Relaxed surfaces of AgAu2 (P-3m1)

Miller indices refer to the conventional cell with roughly a = 2.9 Å, c = 7.1 Å. A slab's termination, or an adsorbate's site, needn't be the most stable one. Unless it was free, the lattice is the bulk crystal's, which may come from another functional.

A (01-12) slab (5 Ag and 10 Au atoms), relaxed in RPBE:
15
Lattice="2.9583 0 0 0 8.936 0 0 0 24.1673" pbc="T T F"
Au 1.479 2.337 7.347
Ag 0 8.831 7.794
Au 1.479 6.5 8.619
Au 0 4.041 9.176
Ag 1.479 1.479 10.015
Au 0 7.969 10.71
Au 1.479 5.375 11.387
Ag 0 2.938 12.084
Au 1.479 0.501 12.78
Au 0 6.843 13.457
Ag 1.479 4.397 14.152
Au 0 1.835 14.991
Au 1.479 8.312 15.548
Ag 0 5.981 16.373
Au 1.479 3.539 16.82

A (01-12) slab with O added as an adsorbate (15 Ag, 30 Au and 1 O atoms), relaxed in RPBE with the first 24 atoms held:
46
Lattice="8.8748 0 0 0 8.936 0 0 0 24.1673" pbc="T T F"
Au 1.479 2.337 6.097
Au 4.437 2.337 6.097
Au 7.396 2.337 6.097
Ag 0 8.831 6.544
Ag 2.958 8.831 6.544
Ag 5.917 8.831 6.544
Au 1.479 6.5 7.369
Au 4.437 6.5 7.369
Au 7.396 6.5 7.369
Au 0 4.041 7.926
Au 2.958 4.041 7.926
Au 5.917 4.041 7.926
Ag 1.479 1.479 8.765
Ag 4.437 1.479 8.765
Ag 7.396 1.479 8.765
Au 0 7.969 9.46
Au 2.958 7.969 9.46
Au 5.917 7.969 9.46
Au 1.479 5.375 10.137
Au 4.437 5.375 10.137
Au 7.396 5.375 10.137
Ag 0 2.938 10.834
Ag 2.958 2.938 10.834
Ag 5.917 2.938 10.834
Au 1.478 0.49 11.517
Au 4.437 0.512 11.549
Au 7.397 0.49 11.517
Au 0 6.799 12.238
Au 2.949 6.828 12.19
Au 5.926 6.828 12.19
Ag 4.437 4.392 12.896
Ag 1.472 4.379 12.955
Ag 7.403 4.379 12.955
Au 2.936 1.838 13.73
Au 5.939 1.838 13.73
Au 0 1.857 13.714
Au 1.483 8.318 14.265
Au 4.437 8.311 14.275
Au 7.392 8.318 14.265
Ag 2.977 5.975 15.064
Ag 5.898 5.975 15.064
Ag 0 6.08 15.225
Au 4.437 3.468 15.54
Au 1.65 3.45 15.647
Au 7.225 3.45 15.647
O 0 4.321 16.636

A (01-12) slab with O added as an adsorbate (15 Ag, 30 Au and 1 O atoms), relaxed in RPBE with the first 24 atoms held:
46
Lattice="8.8748 0 0 0 8.936 0 0 0 24.1673" pbc="T T F"
Au 1.479 2.337 6.097
Au 4.437 2.337 6.097
Au 7.396 2.337 6.097
Ag 0 8.831 6.544
Ag 2.958 8.831 6.544
Ag 5.917 8.831 6.544
Au 1.479 6.5 7.369
Au 4.437 6.5 7.369
Au 7.396 6.5 7.369
Au 0 4.041 7.926
Au 2.958 4.041 7.926
Au 5.917 4.041 7.926
Ag 1.479 1.479 8.765
Ag 4.437 1.479 8.765
Ag 7.396 1.479 8.765
Au 0 7.969 9.46
Au 2.958 7.969 9.46
Au 5.917 7.969 9.46
Au 1.479 5.375 10.137
Au 4.437 5.375 10.137
Au 7.396 5.375 10.137
Ag 0 2.938 10.834
Ag 2.958 2.938 10.834
Ag 5.917 2.938 10.834
Au 1.479 0.484 11.506
Au 4.429 0.493 11.531
Au 7.404 0.493 11.531
Au 0.005 6.818 12.229
Au 2.953 6.818 12.229
Au 5.917 6.825 12.185
Ag 1.479 4.4 12.926
Ag 4.42 4.405 12.913
Ag 7.413 4.405 12.913
Au 0.012 1.83 13.728
Au 2.946 1.83 13.728
Au 5.917 1.79 13.689
Au 1.479 8.316 14.245
Au 4.435 8.289 14.28
Au 7.399 8.289 14.28
Ag 5.917 5.972 15.095
Ag 3.011 6.104 15.347
Ag 8.822 6.104 15.347
Au 1.479 3.422 15.543
Au 4.5 3.489 15.535
Au 7.333 3.489 15.535
O 1.479 5.173 16.665

A (01-12) slab with OH added as an adsorbate (15 Ag, 30 Au, 1 H and 1 O atoms), relaxed in RPBE with the first 24 atoms held:
47
Lattice="8.8748 0 0 0 8.936 0 0 0 24.1673" pbc="T T F"
Au 1.479 2.337 6.097
Au 4.437 2.337 6.097
Au 7.396 2.337 6.097
Ag 0 8.831 6.544
Ag 2.958 8.831 6.544
Ag 5.917 8.831 6.544
Au 1.479 6.5 7.369
Au 4.437 6.5 7.369
Au 7.396 6.5 7.369
Au 0 4.041 7.926
Au 2.958 4.041 7.926
Au 5.917 4.041 7.926
Ag 1.479 1.479 8.765
Ag 4.437 1.479 8.765
Ag 7.396 1.479 8.765
Au 0 7.969 9.46
Au 2.958 7.969 9.46
Au 5.917 7.969 9.46
Au 1.479 5.375 10.137
Au 4.437 5.375 10.137
Au 7.396 5.375 10.137
Ag 0 2.938 10.834
Ag 2.958 2.938 10.834
Ag 5.917 2.938 10.834
Au 1.474 0.484 11.527
Au 4.437 0.512 11.546
Au 7.4 0.484 11.527
Au 0 6.799 12.208
Au 2.947 6.833 12.201
Au 5.927 6.833 12.201
Ag 4.437 4.41 12.869
Ag 1.48 4.355 12.987
Ag 7.395 4.355 12.987
Au 0 1.866 13.739
Au 2.934 1.853 13.717
Au 5.941 1.853 13.717
Au 1.471 8.331 14.291
Au 4.437 8.334 14.278
Au 7.404 8.331 14.291
Ag 0 5.96 15.045
Ag 2.957 6.004 15.086
Ag 5.917 6.004 15.086
Au 4.437 3.561 15.512
Au 1.665 3.473 15.729
Au 7.21 3.473 15.729
O 0 3.333 17.23
H 0 4.139 17.776

A (01-12) slab with OH added as an adsorbate (15 Ag, 30 Au, 1 H and 1 O atoms), relaxed in RPBE with the first 24 atoms held:
47
Lattice="8.8748 0 0 0 8.936 0 0 0 24.1673" pbc="T T F"
Au 1.479 2.337 6.097
Au 4.437 2.337 6.097
Au 7.396 2.337 6.097
Ag 0 8.831 6.544
Ag 2.958 8.831 6.544
Ag 5.917 8.831 6.544
Au 1.479 6.5 7.369
Au 4.437 6.5 7.369
Au 7.396 6.5 7.369
Au 0 4.041 7.926
Au 2.958 4.041 7.926
Au 5.917 4.041 7.926
Ag 1.479 1.479 8.765
Ag 4.437 1.479 8.765
Ag 7.396 1.479 8.765
Au 0 7.969 9.46
Au 2.958 7.969 9.46
Au 5.917 7.969 9.46
Au 1.479 5.375 10.137
Au 4.437 5.375 10.137
Au 7.396 5.375 10.137
Ag 0 2.938 10.834
Ag 2.958 2.938 10.834
Ag 5.917 2.938 10.834
Au 1.464 0.483 11.521
Au 4.437 0.503 11.544
Au 7.41 0.483 11.521
Au 0 6.801 12.241
Au 2.948 6.821 12.197
Au 5.927 6.821 12.197
Ag 4.437 4.392 12.885
Ag 1.462 4.373 12.971
Ag 7.413 4.373 12.971
Au 2.951 1.836 13.688
Au 5.924 1.836 13.688
Au 0 1.863 13.765
Au 1.494 8.332 14.282
Au 4.437 8.303 14.283
Au 7.381 8.332 14.282
Ag 2.966 5.968 15.069
Ag 5.909 5.968 15.069
Ag 0 6.069 15.142
Au 1.701 3.358 15.647
Au 7.174 3.358 15.647
Au 4.437 3.513 15.557
O 0 4.319 16.837
H 0 4.296 17.81

A (01-12) slab with OH added as an adsorbate (15 Ag, 30 Au, 1 H and 1 O atoms), relaxed in RPBE with the first 24 atoms held:
47
Lattice="8.8748 0 0 0 8.936 0 0 0 24.1673" pbc="T T F"
Au 1.479 2.337 6.097
Au 4.437 2.337 6.097
Au 7.396 2.337 6.097
Ag 0 8.831 6.544
Ag 2.958 8.831 6.544
Ag 5.917 8.831 6.544
Au 1.479 6.5 7.369
Au 4.437 6.5 7.369
Au 7.396 6.5 7.369
Au 0 4.041 7.926
Au 2.958 4.041 7.926
Au 5.917 4.041 7.926
Ag 1.479 1.479 8.765
Ag 4.437 1.479 8.765
Ag 7.396 1.479 8.765
Au 0 7.969 9.46
Au 2.958 7.969 9.46
Au 5.917 7.969 9.46
Au 1.479 5.375 10.137
Au 4.437 5.375 10.137
Au 7.396 5.375 10.137
Ag 0 2.938 10.834
Ag 2.958 2.938 10.834
Ag 5.917 2.938 10.834
Au 1.48 0.48 11.513
Au 4.418 0.484 11.526
Au 7.418 0.484 11.525
Au 0.008 6.801 12.237
Au 2.954 6.801 12.236
Au 5.918 6.825 12.185
Ag 4.427 4.388 12.911
Ag 7.409 4.388 12.911
Ag 1.481 4.382 12.963
Au 0.014 1.821 13.731
Au 2.953 1.821 13.731
Au 5.921 1.795 13.665
Au 1.484 8.292 14.261
Au 4.451 8.301 14.281
Au 7.391 8.301 14.281
Ag 5.921 5.952 15.085
Ag 3.038 6.013 15.193
Ag 8.804 6.014 15.193
Au 4.496 3.468 15.546
Au 7.349 3.467 15.546
Au 1.485 3.334 15.596
O 1.483 5.246 16.839
H 1.482 5.17 17.808

A (01-12) slab with OH added as an adsorbate (15 Ag, 30 Au, 1 H and 1 O atoms), relaxed in RPBE with the first 24 atoms held:
47
Lattice="8.8748 0 0 0 8.936 0 0 0 24.1673" pbc="T T F"
Au 1.479 2.337 6.097
Au 4.437 2.337 6.097
Au 7.396 2.337 6.097
Ag 0 8.831 6.544
Ag 2.958 8.831 6.544
Ag 5.917 8.831 6.544
Au 1.479 6.5 7.369
Au 4.437 6.5 7.369
Au 7.396 6.5 7.369
Au 0 4.041 7.926
Au 2.958 4.041 7.926
Au 5.917 4.041 7.926
Ag 1.479 1.479 8.765
Ag 4.437 1.479 8.765
Ag 7.396 1.479 8.765
Au 0 7.969 9.46
Au 2.958 7.969 9.46
Au 5.917 7.969 9.46
Au 1.479 5.375 10.137
Au 4.437 5.375 10.137
Au 7.396 5.375 10.137
Ag 0 2.938 10.834
Ag 2.958 2.938 10.834
Ag 5.917 2.938 10.834
Au 1.479 0.49 11.532
Au 4.422 0.499 11.533
Au 7.411 0.499 11.533
Au 0.012 6.818 12.205
Au 2.946 6.818 12.205
Au 5.917 6.846 12.198
Ag 4.435 4.399 12.899
Ag 7.398 4.399 12.899
Ag 1.479 4.35 13.007
Au 5.917 1.826 13.698
Au 0.02 1.876 13.753
Au 2.938 1.876 13.753
Au 1.479 8.322 14.288
Au 4.423 8.333 14.276
Au 7.41 8.333 14.276
Ag 2.965 5.977 15.08
Ag 5.917 6.017 15.094
Ag 8.868 5.977 15.08
Au 4.486 3.55 15.552
Au 7.347 3.55 15.552
Au 1.479 3.477 15.723
O 1.479 3.559 17.795
H 1.479 4.49 18.077
